Relaxed structures: Hf5ZrC2P2

Biaxial strain was applied to Hf5ZrC2P2 in the (100) plane. Positive strain is tensile. Indices refer to the conventional cell of the ordered crystal (Amm2). The atoms and the rest of the lattice relaxed, so that the only stress is the imposed one.

Hf5ZrC2P2 (Amm2), relaxed in HSE06:
{"group": "Amm2", "cell": {"a": 8.583, "b": 3.415, "c": 10.892}, "sites": [["C", "4c", 0.2483, 0, 0.9997], ["Hf", "2a", 0, 0, 0.9357], ["Hf", "4c", 0.1909, 0, 0.6324], ["Hf", "4c", 0.3077, 0, 0.367], ["P", "2a", 0, 0, 0.2535], ["P", "2b", 0.5, 0, 0.7485], ["Zr", "2b", 0.5, 0, 0.0641]]}

Hf5ZrC2P2 (Amm2), -1.5% biaxial strain in the (100) plane, relaxed in r2SCAN:
{"group": "Amm2", "cell": {"a": 8.684, "b": 3.368, "c": 10.72}, "sites": [["C", "4c", 0.2476, 0, 0.9996], ["Hf", "2a", 0, 0, 0.9377], ["Hf", "4c", 0.1906, 0, 0.6336], ["Hf", "4c", 0.3072, 0, 0.3656], ["P", "2a", 0, 0, 0.2533], ["P", "2b", 0.5, 0, 0.7497], ["Zr", "2b", 0.5, 0, 0.0616]]}

Hf5ZrC2P2 (Amm2), -1.5% biaxial strain in the (100) plane, relaxed in PBEsol:
{"group": "Amm2", "cell": {"a": 8.635, "b": 3.342, "c": 10.614}, "sites": [["C", "4c", 0.248, 0, 0.9997], ["Hf", "2a", 0, 0, 0.9384], ["Hf", "4c", 0.191, 0, 0.634], ["Hf", "4c", 0.3071, 0, 0.3653], ["P", "2a", 0, 0, 0.2525], ["P", "2b", 0.5, 0, 0.7499], ["Zr", "2b", 0.5, 0, 0.0611]]}

Hf5ZrC2P2 (Amm2), -1.5% biaxial strain in the (100) plane, relaxed in HSE06:
{"group": "Amm2", "cell": {"a": 8.67, "b": 3.364, "c": 10.727}, "sites": [["C", "4c", 0.2483, 0, 0.9997], ["Hf", "2a", 0, 0, 0.9379], ["Hf", "4c", 0.1909, 0, 0.6334], ["Hf", "4c", 0.3077, 0, 0.366], ["P", "2a", 0, 0, 0.2529], ["P", "2b", 0.5, 0, 0.7491], ["Zr", "2b", 0.5, 0, 0.0619]]}

Hf5ZrC2P2 (Amm2), +1.5% biaxial strain in the (100) plane, relaxed in r2SCAN:
{"group": "Amm2", "cell": {"a": 8.512, "b": 3.47, "c": 11.046}, "sites": [["C", "4c", 0.2477, 0, 0.9996], ["Hf", "2a", 0, 0, 0.9332], ["Hf", "4c", 0.1902, 0, 0.6315], ["Hf", "4c", 0.3076, 0, 0.3677], ["P", "2a", 0, 0, 0.2544], ["P", "2b", 0.5, 0, 0.7486], ["Zr", "2b", 0.5, 0, 0.0661]]}

Hf5ZrC2P2 (Amm2), +1.5% biaxial strain in the (100) plane, relaxed in PBEsol:
{"group": "Amm2", "cell": {"a": 8.465, "b": 3.444, "c": 10.937}, "sites": [["C", "4c", 0.2481, 0, 0.9997], ["Hf", "2a", 0, 0, 0.9337], ["Hf", "4c", 0.1909, 0, 0.6318], ["Hf", "4c", 0.3073, 0, 0.3675], ["P", "2a", 0, 0, 0.2533], ["P", "2b", 0.5, 0, 0.7491], ["Zr", "2b", 0.5, 0, 0.0658]]}

Hf5ZrC2P2 (Amm2), +1.5% biaxial strain in the (100) plane, relaxed in HSE06:
{"group": "Amm2", "cell": {"a": 8.501, "b": 3.466, "c": 11.054}, "sites": [["C", "4c", 0.2484, 0, 0.9997], ["Hf", "2a", 0, 0, 0.9334], ["Hf", "4c", 0.1907, 0, 0.6313], ["Hf", "4c", 0.308, 0, 0.368], ["P", "2a", 0, 0, 0.2542], ["P", "2b", 0.5, 0, 0.7478], ["Zr", "2b", 0.5, 0, 0.0663]]}

Hf5ZrC2P2 (Amm2), +3% biaxial strain in the (100) plane, relaxed in r2SCAN:
{"group": "Amm2", "cell": {"a": 8.434, "b": 3.522, "c": 11.21}, "sites": [["C", "4c", 0.2477, 0, 0.9996], ["Hf", "2a", 0, 0, 0.9311], ["Hf", "4c", 0.19, 0, 0.6304], ["Hf", "4c", 0.3079, 0, 0.3688], ["P", "2a", 0, 0, 0.2549], ["P", "2b", 0.5, 0, 0.748], ["Zr", "2b", 0.5, 0, 0.0683]]}

Hf5ZrC2P2 (Amm2), +3% biaxial strain in the (100) plane, relaxed in PBEsol:
{"group": "Amm2", "cell": {"a": 8.386, "b": 3.495, "c": 11.098}, "sites": [["C", "4c", 0.2481, 0, 0.9997], ["Hf", "2a", 0, 0, 0.9313], ["Hf", "4c", 0.1906, 0, 0.6306], ["Hf", "4c", 0.3077, 0, 0.3687], ["P", "2a", 0, 0, 0.2537], ["P", "2b", 0.5, 0, 0.7487], ["Zr", "2b", 0.5, 0, 0.0682]]}

Hf5ZrC2P2 (Amm2), +3% biaxial strain in the (100) plane, relaxed in HSE06:
{"group": "Amm2", "cell": {"a": 8.425, "b": 3.518, "c": 11.217}, "sites": [["C", "4c", 0.2484, 0, 0.9997], ["Hf", "2a", 0, 0, 0.9313], ["Hf", "4c", 0.1905, 0, 0.6302], ["Hf", "4c", 0.3081, 0, 0.3691], ["P", "2a", 0, 0, 0.2548], ["P", "2b", 0.5, 0, 0.7473], ["Zr", "2b", 0.5, 0, 0.0684]]}

Hf5ZrC2P2 (Amm2), +3% biaxial strain in the (100) plane, other dimensions held, relaxed in r2SCAN:
{"group": "Amm2", "cell": {"a": 8.595, "b": 3.522, "c": 11.21}, "sites": [["C", "4c", 0.2476, 0, 0.9996], ["Hf", "2a", 0, 0, 0.9327], ["Hf", "4c", 0.1895, 0, 0.6303], ["Hf", "4c", 0.3081, 0, 0.3688], ["P", "2a", 0, 0, 0.2553], ["P", "2b", 0.5, 0, 0.748], ["Zr", "2b", 0.5, 0, 0.0667]]}

Hf5ZrC2P2 (Amm2), +3% biaxial strain in the (100) plane, other dimensions held, relaxed in PBEsol:
{"group": "Amm2", "cell": {"a": 8.546, "b": 3.495, "c": 11.098}, "sites": [["C", "4c", 0.248, 0, 0.9997], ["Hf", "2a", 0, 0, 0.9331], ["Hf", "4c", 0.1902, 0, 0.6306], ["Hf", "4c", 0.3079, 0, 0.3686], ["P", "2a", 0, 0, 0.2539], ["P", "2b", 0.5, 0, 0.7487], ["Zr", "2b", 0.5, 0, 0.0665]]}

Hf5ZrC2P2 (Amm2), +3% biaxial strain in the (100) plane, other dimensions held, relaxed in HSE06:
{"group": "Amm2", "cell": {"a": 8.583, "b": 3.518, "c": 11.217}, "sites": [["C", "4c", 0.2483, 0, 0.9997], ["Hf", "2a", 0, 0, 0.933], ["Hf", "4c", 0.1899, 0, 0.6302], ["Hf", "4c", 0.3086, 0, 0.3691], ["P", "2a", 0, 0, 0.255], ["P", "2b", 0.5, 0, 0.7473], ["Zr", "2b", 0.5, 0, 0.0669]]}
